Relaxed structures: Cmcm CaSO4(100) on C2/m CuNbO3(110)

1 cell of CaSO4(100) on 1 of CuNbO3(110), with [010] along [1-10]; the film is strained by +2.8% and −4.4% in the plane and +0.1% along its normal. The learned potential PET-MAD placed the film on the substrate, for up to three pairs of terminations. DFT then relaxed up to 6 Å on each side of the interface, with the rest of the substrate held and the rest of the film rigid, and the same atoms of each slab alone.

The interface (12 Ca, 16 Cu, 16 Nb, 96 O and 12 S atoms), relaxed in r2SCAN+rVV10:
152
Lattice="6.34 0 0 0.1782 6.6822 0 0 0 60.48" pbc="T T F"
O 5.029 2.11 7.625
O 1.868 6.198 8.696
O 4.343 4.659 8.882
O 0.819 3.576 8.994
Nb 5.327 2.837 9.14
Cu 2.504 1.007 9.299
Nb 2.397 4.598 9.341
Cu 5.104 6.234 9.605
O 3.296 2.572 9.853
O 5.754 1.14 10.189
O 2.518 4.735 11.216
O 5.162 3.301 11.46
Cu 3.436 6.253 11.767
O 1.467 2.174 11.9
Nb 3.247 2.834 11.944
Cu 5.875 4.878 12.019
Nb 6.096 1.383 12.178
O 4.009 1.133 12.403
O 0.35 6.369 12.602
O 3.314 3.71 13.576
O 5.967 2.222 13.971
O 2.766 6.279 14.851
O 5.272 4.775 15.244
Nb 3.24 4.61 15.314
Cu 3.376 1.073 15.52
Nb 6.135 3.011 15.649
O 1.5 3.758 15.607
Cu 5.967 6.359 15.938
O 4.085 2.654 16.115
O 0.253 1.257 16.508
O 3.404 4.825 17.336
O 5.912 3.428 17.729
Cu 4.208 6.406 17.906
O 2.157 2.324 18.237
Nb 3.862 3.071 18.195
Cu 0.28 5.009 18.324
Nb 0.417 1.472 18.53
O 4.725 1.307 18.6
O 1.069 6.485 18.993
O 4.03 3.86 19.873
O 0.342 2.372 20.268
O 3.481 6.429 21.149
O 5.987 4.925 21.542
Nb 3.955 4.76 21.611
Cu 4.092 1.224 21.818
Nb 0.51 3.161 21.947
O 2.216 3.908 21.905
Cu 0.342 6.509 22.235
O 4.8 2.804 22.413
O 0.969 1.407 22.806
O 4.119 4.975 23.634
O 0.287 3.578 24.027
Cu 4.924 6.556 24.204
O 2.872 2.474 24.535
Nb 4.577 3.221 24.492
Cu 0.996 5.159 24.621
Nb 1.133 1.622 24.828
O 5.44 1.457 24.898
O 1.784 6.635 25.291
O 4.745 4.01 26.171
O 1.058 2.522 26.566
O 4.182 6.546 27.532
O 0.352 5.052 27.801
Nb 4.627 4.857 27.946
Cu 4.802 1.35 28.14
Nb 1.164 3.324 28.235
O 2.913 4.024 28.261
Cu 1.029 6.623 28.495
O 5.514 2.925 28.704
O 1.66 1.506 29.049
O 4.961 5.122 29.933
O 1.024 3.647 30.362
Cu 5.571 0.016 30.598
O 3.579 2.629 30.928
Nb 5.352 3.397 30.887
Cu 1.821 5.225 30.911
Nb 1.947 1.641 30.977
O 2.66 0.019 31.177
O 6.259 1.572 31.431
O 5.365 4.172 32.462
O 1.983 1.92 33.162
O 2.12 4.863 33.214
O 3.88 0.6 33.922
Ca 6.112 1.757 34.211
O 0.325 6.186 34.196
S 2.99 1.727 34.261
O 3.885 2.88 34.39
S 1.266 5.046 34.393
Ca 4.418 5.076 34.357
O 0.421 3.872 34.698
O 2.201 1.514 35.474
O 2.161 5.296 35.551
O 5.291 1.659 36.567
O 5.224 5.133 36.596
O 0.728 2.852 37.733
O 3.481 3.872 37.734
O 0.735 0.524 37.769
Ca 2.947 1.702 37.784
S 6.164 1.682 37.758
Ca 1.258 5.022 37.776
S 4.375 5.05 37.794
O 3.467 6.204 37.89
O 5.316 1.682 38.967
O 5.262 4.997 38.966
O 2.146 1.687 40.062
O 2.091 4.991 40.061
O 3.889 0.498 41.251
S 3.009 1.682 41.252
Ca 6.133 1.678 41.252
O 3.919 2.846 41.251
O 0.321 3.836 41.253
S 1.229 5.001 41.252
Ca 4.444 5.004 41.251
O 0.346 6.183 41.251
O 2.146 1.682 42.442
O 2.092 4.997 42.442
O 5.316 1.687 43.537
O 5.261 4.991 43.537
O 0.72 0.498 44.727
Ca 2.963 1.678 44.727
S 6.179 1.682 44.728
O 0.749 2.846 44.726
O 3.491 3.836 44.728
Ca 1.274 5.004 44.727
S 4.399 5.001 44.728
O 3.516 6.183 44.726
O 5.316 1.682 45.918
O 5.262 4.997 45.918
O 2.146 1.687 47.013
O 2.091 4.991 47.012
O 3.893 0.506 48.22
S 3.002 1.681 48.208
Ca 6.124 1.676 48.225
O 3.919 2.838 48.221
O 0.318 3.84 48.222
S 1.235 4.997 48.207
Ca 4.449 5.003 48.221
O 0.344 6.172 48.22
O 2.129 1.684 49.398
O 2.108 4.993 49.397
O 5.459 1.695 50.492
O 5.123 4.982 50.485
Ca 3.049 1.682 51.596
Ca 1.183 5 51.594
S 6.186 1.679 51.792
S 4.395 5.003 51.785
O 3.482 6.175 51.846
O 0.758 0.507 51.858
O 0.809 2.817 51.866
O 3.432 3.865 51.862
O 5.386 4.994 52.844
O 5.194 1.69 52.851

The strained slab of Cmcm CaSO4(100) alone (12 Ca, 48 O and 12 S atoms), relaxed in r2SCAN+rVV10:
72
Lattice="6.34 0 0 0.1782 6.6822 0 0 0 33.6" pbc="T T F"
O 2.049 1.685 6.945
O 2.226 4.99 6.947
O 3.999 2.812 7.937
O 0.277 3.862 7.938
O 3.948 0.502 7.951
S 3.036 1.675 8.009
S 1.24 4.999 8.011
O 0.328 6.172 7.954
Ca 6.242 1.679 8.186
Ca 4.373 4.996 8.187
O 2.303 1.695 9.307
O 1.974 4.976 9.309
O 5.325 1.683 10.391
O 5.289 4.988 10.39
O 0.749 0.502 11.571
Ca 2.982 1.673 11.568
S 6.196 1.675 11.583
O 0.774 2.832 11.576
O 3.501 3.839 11.577
Ca 1.292 4.998 11.569
S 4.418 4.996 11.584
O 3.525 6.169 11.571
O 5.334 1.678 12.777
O 5.281 4.993 12.776
O 2.164 1.683 13.872
O 2.109 4.987 13.871
O 3.908 0.495 15.062
S 3.028 1.678 15.062
Ca 6.151 1.675 15.062
O 3.937 2.842 15.061
O 0.339 3.832 15.063
S 1.247 4.997 15.062
Ca 4.462 5 15.062
O 0.364 6.179 15.061
O 2.164 1.678 16.252
O 2.111 4.993 16.252
O 5.334 1.683 17.348
O 5.279 4.987 17.347
O 0.738 0.495 18.537
Ca 2.981 1.675 18.537
S 6.198 1.678 18.538
O 0.767 2.842 18.536
O 3.509 3.832 18.538
Ca 1.292 5 18.537
S 4.417 4.997 18.538
O 3.534 6.179 18.537
O 5.334 1.678 19.728
O 5.281 4.993 19.728
O 2.164 1.683 20.823
O 2.109 4.987 20.823
O 3.911 0.502 22.03
S 3.02 1.677 22.018
Ca 6.142 1.672 22.035
O 3.937 2.834 22.032
O 0.337 3.836 22.032
S 1.253 4.994 22.017
Ca 4.468 4.999 22.031
O 0.362 6.168 22.03
O 2.147 1.68 23.208
O 2.126 4.989 23.207
O 5.477 1.692 24.302
O 5.141 4.978 24.295
Ca 3.068 1.678 25.406
Ca 1.202 4.997 25.404
S 6.204 1.676 25.602
S 4.413 4.999 25.595
O 0.776 0.503 25.668
O 0.827 2.813 25.676
O 3.45 3.861 25.672
O 3.5 6.171 25.656
O 5.212 1.686 26.661
O 5.405 4.99 26.654

The interface (12 Ca, 16 Cu, 16 Nb, 96 O and 12 S atoms), relaxed in r2SCAN+rVV10:
152
Lattice="6.34 0 0 0.1782 6.6822 0 0 0 60.48" pbc="T T F"
O 2.152 4.808 7.56
O 4.489 3.447 7.995
Cu 2.86 6.419 7.988
Cu 5.193 5.119 8.097
O 0.738 2.466 8.213
O 5.731 0.064 8.343
O 3.358 1.391 8.404
Nb 2.476 3.261 8.451
Nb 5.354 1.785 8.737
O 2.53 3.653 10.251
O 5.346 2.052 10.61
O 1.981 6.176 11.568
O 4.552 4.629 11.91
Nb 2.528 4.519 12.002
Cu 2.633 0.952 12.215
Nb 5.434 2.862 12.34
O 0.779 3.616 12.29
Cu 5.243 6.211 12.617
O 3.383 2.518 12.777
O 5.878 1.107 13.184
O 2.688 4.675 14.012
O 5.197 3.278 14.405
Cu 3.493 6.256 14.582
O 1.441 2.174 14.913
Nb 3.146 2.921 14.871
Cu 5.905 4.859 15
Nb 6.042 1.322 15.206
O 4.01 1.157 15.276
O 0.354 6.335 15.669
O 3.314 3.71 16.549
O 5.967 2.222 16.944
O 2.766 6.279 17.825
O 5.272 4.775 18.218
Nb 3.24 4.61 18.287
Cu 3.376 1.073 18.494
Nb 6.135 3.011 18.623
O 1.5 3.758 18.581
Cu 5.967 6.359 18.911
O 4.085 2.654 19.089
O 0.253 1.257 19.482
O 3.404 4.825 20.31
O 5.912 3.428 20.703
Cu 4.208 6.406 20.88
O 2.157 2.324 21.211
Nb 3.862 3.071 21.168
Cu 0.28 5.009 21.297
Nb 0.417 1.472 21.504
O 4.725 1.307 21.574
O 1.069 6.485 21.967
O 4.03 3.86 22.847
O 0.342 2.372 23.242
O 3.481 6.429 24.122
O 5.987 4.925 24.516
Nb 3.955 4.76 24.585
Cu 4.092 1.224 24.792
Nb 0.51 3.161 24.921
O 2.216 3.908 24.878
Cu 0.342 6.509 25.209
O 4.8 2.804 25.387
O 0.969 1.407 25.779
O 4.119 4.975 26.607
O 0.267 3.576 27.029
Cu 4.952 6.539 27.209
O 2.921 2.351 27.338
Nb 4.555 3.205 27.456
Cu 0.97 5.147 27.635
Nb 1.155 1.597 27.797
O 5.478 1.451 27.915
O 1.769 6.613 28.304
O 4.387 3.922 29.18
O 1.373 2.599 29.467
O 4.193 6.207 30.784
Cu 4.764 1.107 31.042
Nb 4.529 4.462 31.021
O 0.224 4.859 31.106
O 5.531 2.714 31.329
Nb 1.125 3.001 31.256
Cu 0.947 6.504 31.444
O 2.79 3.93 31.831
O 1.433 1.381 32.136
O 4.906 4.696 33.267
O 4.934 1.13 33.44
O 0.57 3.389 33.752
S 6.002 4.478 34.236
Ca 2.757 4.456 34.281
Ca 0.847 1.171 34.423
O 0.551 5.641 34.36
O 3.192 6.638 34.422
S 3.972 1.084 34.539
O 3.098 2.282 34.577
O 5.38 4.134 35.512
O 4.755 0.969 35.786
O 1.628 0.994 36.689
O 1.87 4.305 36.664
O 3.677 3.148 37.817
S 2.772 4.313 37.836
O 3.691 5.473 37.781
S 0.805 0.969 37.908
Ca 5.907 4.32 37.855
O 6.423 6.482 37.935
Ca 4 0.961 37.971
O 6.252 2.139 37.972
O 1.722 0.956 39.067
O 1.954 4.323 39.067
O 4.89 0.95 40.162
O 5.124 4.328 40.163
Ca 0.904 0.963 41.352
S 4.028 0.961 41.353
O 3.145 2.142 41.352
O 0.527 3.14 41.352
Ca 2.771 4.32 41.353
S 5.987 4.324 41.353
O 0.556 5.488 41.352
O 3.299 6.477 41.353
O 4.892 0.956 42.543
O 5.124 4.323 42.543
O 1.72 0.95 43.638
O 1.954 4.328 43.638
S 0.858 0.961 44.829
Ca 4.074 0.963 44.828
O 6.315 2.142 44.827
O 3.697 3.14 44.828
S 2.817 4.324 44.828
Ca 5.941 4.32 44.828
O 3.726 5.488 44.827
O 6.468 6.477 44.829
O 1.722 0.956 46.018
O 1.954 4.323 46.019
O 4.89 0.95 47.113
O 5.124 4.328 47.114
Ca 0.909 0.963 48.322
S 4.035 0.957 48.308
O 3.143 2.131 48.321
O 0.531 3.148 48.32
Ca 2.761 4.317 48.326
S 5.979 4.322 48.309
O 0.557 5.479 48.322
O 3.296 6.482 48.323
O 4.908 0.952 49.498
O 5.106 4.325 49.499
O 1.583 0.942 50.586
O 2.097 4.337 50.593
Ca 3.983 0.96 51.695
Ca 6.027 4.323 51.697
S 0.854 0.962 51.886
O 6.282 2.134 51.947
S 2.823 4.321 51.893
O 3.736 3.148 51.959
O 3.787 5.459 51.967
O 6.41 6.506 51.963
O 1.846 0.953 52.945
O 1.831 4.331 52.951
